Relaxed surfaces of MnB2 (P6/mmm)

Miller indices refer to the conventional cell with roughly a = 3.0 Å, c = 3.0 Å. A slab's termination, or an adsorbate's site, needn't be the most stable one. Unless it was free, the lattice is the bulk crystal's, which may come from another functional.

A (10-11) slab (24 B and 12 Mn atoms), relaxed in r2SCAN:
36
Lattice="3.0051 0 0 0 7.9736 0 0 0 24.7948" pbc="T T F"
B 0 2.311 7.223
B 1.503 6.298 7.223
Mn 1.503 3.911 7.518
Mn 0 7.898 7.518
B 1.503 1.685 7.602
B 0 5.672 7.602
B 1.503 0.576 9.072
B 0 4.563 9.072
Mn 0 2.26 9.474
Mn 1.503 6.247 9.474
B 0 0.018 9.761
B 1.503 4.005 9.761
B 1.503 2.874 11.083
B 0 6.861 11.083
Mn 1.503 0.593 11.414
Mn 0 4.58 11.414
B 0 2.303 11.738
B 1.503 6.29 11.738
B 0 1.163 13.057
B 1.503 5.15 13.057
Mn 1.503 2.873 13.381
Mn 0 6.86 13.381
B 1.503 0.592 13.712
B 0 4.579 13.712
B 0 3.448 15.034
B 1.503 7.435 15.034
Mn 0 1.206 15.321
Mn 1.503 5.193 15.321
B 1.503 2.89 15.723
B 0 6.877 15.723
B 1.503 1.781 17.193
B 0 5.768 17.193
Mn 0 3.542 17.277
Mn 1.503 7.529 17.277
B 0 1.156 17.572
B 1.503 5.142 17.572

A (11-22) slab (40 B and 20 Mn atoms), relaxed in r2SCAN:
60
Lattice="5.205 0 0 0 8.5211 0 0 0 23.8661" pbc="T T F"
B 0.829 0.083 7.222
B 4.376 0.083 7.222
Mn 0 2.093 7.24
B 0.83 4.343 7.222
B 4.375 4.343 7.222
Mn 0 6.354 7.24
B 1.739 3.211 8.081
B 3.466 3.211 8.081
B 1.739 7.471 8.081
B 3.466 7.471 8.081
Mn 2.602 1.049 8.175
Mn 2.602 5.309 8.175
Mn 0 0 9.348
B 0.878 2.162 9.263
B 4.327 2.162 9.263
Mn 0 4.261 9.348
B 0.878 6.422 9.263
B 4.327 6.422 9.263
B 1.735 1.094 10.321
B 3.47 1.094 10.321
Mn 2.602 3.222 10.305
B 1.735 5.355 10.321
B 3.47 5.355 10.321
Mn 2.602 7.482 10.305
B 0.868 0.035 11.405
B 4.337 0.035 11.405
Mn 0 2.16 11.425
B 0.868 4.296 11.405
B 4.337 4.296 11.405
Mn 0 6.421 11.425
Mn 2.602 1.105 12.441
Mn 2.602 5.366 12.441
B 1.734 3.23 12.461
B 3.471 3.23 12.461
B 1.734 7.491 12.461
B 3.471 7.491 12.461
B 0.867 2.171 13.545
B 4.338 2.171 13.545
B 0.867 6.431 13.545
B 4.338 6.431 13.545
Mn 0 0.043 13.561
Mn 0 4.304 13.561
Mn 2.602 3.265 14.518
Mn 2.602 7.525 14.518
B 1.725 1.103 14.603
B 3.48 1.103 14.603
B 1.725 5.364 14.603
B 3.48 5.364 14.603
Mn 0 2.216 15.691
Mn 0 6.477 15.691
B 0.864 0.054 15.785
B 4.341 0.054 15.785
B 0.864 4.315 15.785
B 4.341 4.315 15.785
Mn 2.602 1.172 16.626
B 1.773 3.182 16.644
B 3.432 3.182 16.644
Mn 2.602 5.432 16.626
B 1.773 7.443 16.644
B 3.432 7.443 16.644

A (11-23) slab (52 B and 26 Mn atoms, net moment 2.2 μB), relaxed in r2SCAN with the first 30 atoms held:
78
Lattice="5.205 0 0 0 10.8518 0 0 0 25.5709" pbc="T T F"
B 1.735 2.522 10.904
B 3.47 2.522 10.904
B 0.867 7.948 10.904
B 4.337 7.948 10.904
Mn 2.602 4.611 11.322
Mn 0 10.036 11.322
B 0.867 1.273 11.74
B 4.337 1.273 11.74
B 1.735 6.699 11.74
B 3.47 6.699 11.74
Mn 0 3.362 12.158
Mn 2.602 8.788 12.158
B 1.735 0.025 12.576
B 3.47 0.025 12.576
B 0.867 5.451 12.576
B 4.337 5.451 12.576
Mn 2.602 2.114 12.995
Mn 0 7.54 12.995
B 1.735 4.203 13.413
B 3.47 4.203 13.413
B 0.867 9.629 13.413
B 4.337 9.629 13.413
Mn 0 0.866 13.831
Mn 2.602 6.292 13.831
B 0.867 2.955 14.249
B 4.337 2.955 14.249
B 1.735 8.381 14.249
B 3.47 8.381 14.249
Mn 0 5.043 14.667
Mn 2.602 10.469 14.667
Mn 0 0.264 7.276
B 0.834 2.261 7.704
B 4.371 2.261 7.704
Mn 0 4.19 8.125
Mn 2.602 9.767 8.051
B 1.749 0.963 8.31
B 3.456 0.963 8.31
B 0.824 6.333 8.485
B 4.381 6.333 8.485
Mn 2.602 2.981 8.81
Mn 0 8.302 8.91
B 1.741 5.064 9.123
B 3.464 5.064 9.123
B 0.867 10.456 9.189
B 4.338 10.456 9.189
Mn 2.602 7.077 9.614
Mn 0 1.666 9.738
B 1.736 9.188 10.033
B 3.469 9.188 10.033
B 0.881 3.797 10.082
B 4.324 3.797 10.082
Mn 2.602 0.437 10.481
Mn 0 5.832 10.558
B 1.737 1.697 15.089
B 3.468 1.697 15.089
B 0.879 7.115 15.091
B 4.326 7.115 15.091
Mn 0 9.234 15.421
Mn 2.602 3.792 15.522
B 0.878 0.422 15.905
B 4.327 0.422 15.905
B 1.744 5.877 16.039
B 3.461 5.877 16.039
Mn 0 2.534 16.211
Mn 2.602 7.986 16.352
B 0.87 4.617 16.886
B 4.335 4.617 16.886
B 1.742 10.011 16.852
B 3.463 10.011 16.852
Mn 0 6.75 17.097
Mn 2.602 1.28 17.17
B 0.826 8.74 17.479
B 4.378 8.74 17.479
B 1.715 3.288 17.612
B 3.49 3.288 17.612
Mn 0 0.067 17.884
B 0.828 2.011 18.243
B 4.377 2.011 18.243

A (11-22) slab (80 B and 40 Mn atoms), relaxed in r2SCAN:
120
Lattice="8.5211 0 0 0 10.4099 0 0 0 24.9312" pbc="T T F"
B 0.105 0.824 7.235
B 4.366 0.824 7.235
B 0.105 9.586 7.235
B 4.366 9.586 7.235
Mn 2.128 0 7.255
Mn 6.389 0 7.255
B 3.24 1.774 8.062
B 7.501 1.774 8.062
B 3.24 8.636 8.062
B 7.501 8.636 8.062
Mn 1.042 2.533 8.255
Mn 5.303 2.533 8.255
B 3.26 3.435 8.298
B 7.521 3.435 8.298
B 3.26 6.975 8.298
B 7.521 6.975 8.298
Mn 1.042 7.877 8.255
Mn 5.303 7.877 8.255
B 2.122 4.345 9.122
B 6.383 4.345 9.122
B 2.122 6.065 9.122
B 6.383 6.065 9.122
Mn 4.234 5.205 9.227
Mn 8.494 5.205 9.227
B 2.187 0.877 9.285
B 6.448 0.877 9.285
B 2.187 9.533 9.285
B 6.448 9.533 9.285
Mn 0.004 0 9.36
Mn 4.265 0 9.36
B 1.105 1.734 10.347
B 5.366 1.734 10.347
B 1.085 3.478 10.293
B 5.345 3.478 10.293
B 1.085 6.932 10.293
B 5.345 6.932 10.293
B 1.105 8.676 10.347
B 5.366 8.676 10.347
Mn 3.211 2.573 10.373
Mn 7.472 2.573 10.373
Mn 3.211 7.837 10.373
Mn 7.472 7.837 10.373
Mn 2.165 0 11.42
Mn 6.425 0 11.42
B 0.045 0.87 11.416
B 4.306 0.87 11.416
B 0.027 4.34 11.376
B 4.287 4.34 11.376
Mn 2.145 5.205 11.38
Mn 6.405 5.205 11.38
B 0.027 6.07 11.376
B 4.287 6.07 11.376
B 0.045 9.54 11.416
B 4.306 9.54 11.416
B 3.233 1.747 12.466
B 7.493 1.747 12.466
Mn 1.103 2.614 12.466
Mn 5.363 2.614 12.466
B 3.233 3.482 12.466
B 7.493 3.482 12.466
B 3.233 6.928 12.466
B 7.493 6.928 12.466
Mn 1.103 7.796 12.466
Mn 5.363 7.796 12.466
B 3.233 8.663 12.466
B 7.493 8.663 12.466
Mn 0.04 0 13.511
Mn 4.301 0 13.511
B 2.16 0.87 13.515
B 6.421 0.87 13.515
B 2.16 9.54 13.515
B 6.421 9.54 13.515
B 2.179 4.34 13.556
B 6.439 4.34 13.556
Mn 0.06 5.205 13.551
Mn 4.321 5.205 13.551
B 2.179 6.07 13.556
B 6.439 6.07 13.556
B 1.1 1.734 14.584
B 5.36 1.734 14.584
Mn 3.254 2.573 14.558
Mn 7.515 2.573 14.558
B 1.121 3.478 14.639
B 5.381 3.478 14.639
B 1.121 6.932 14.639
B 5.381 6.932 14.639
Mn 3.254 7.837 14.558
Mn 7.515 7.837 14.558
B 1.1 8.676 14.584
B 5.36 8.676 14.584
Mn 2.201 0 15.571
Mn 6.462 0 15.571
B 0.018 0.877 15.646
B 4.278 0.877 15.646
B 0.018 9.533 15.646
B 4.278 9.533 15.646
Mn 2.232 5.205 15.704
Mn 6.493 5.205 15.704
B 0.083 4.345 15.809
B 4.343 4.345 15.809
B 0.083 6.065 15.809
B 4.343 6.065 15.809
B 3.205 3.435 16.634
B 7.466 3.435 16.634
B 3.205 6.975 16.634
B 7.466 6.975 16.634
Mn 1.163 2.533 16.676
Mn 5.423 2.533 16.676
Mn 1.163 7.877 16.676
Mn 5.423 7.877 16.676
B 3.226 1.774 16.869
B 7.486 1.774 16.869
B 3.226 8.636 16.869
B 7.486 8.636 16.869
Mn 0.077 0 17.676
Mn 4.338 0 17.676
B 2.1 0.824 17.696
B 6.36 0.824 17.696
B 2.1 9.586 17.696
B 6.36 9.586 17.696
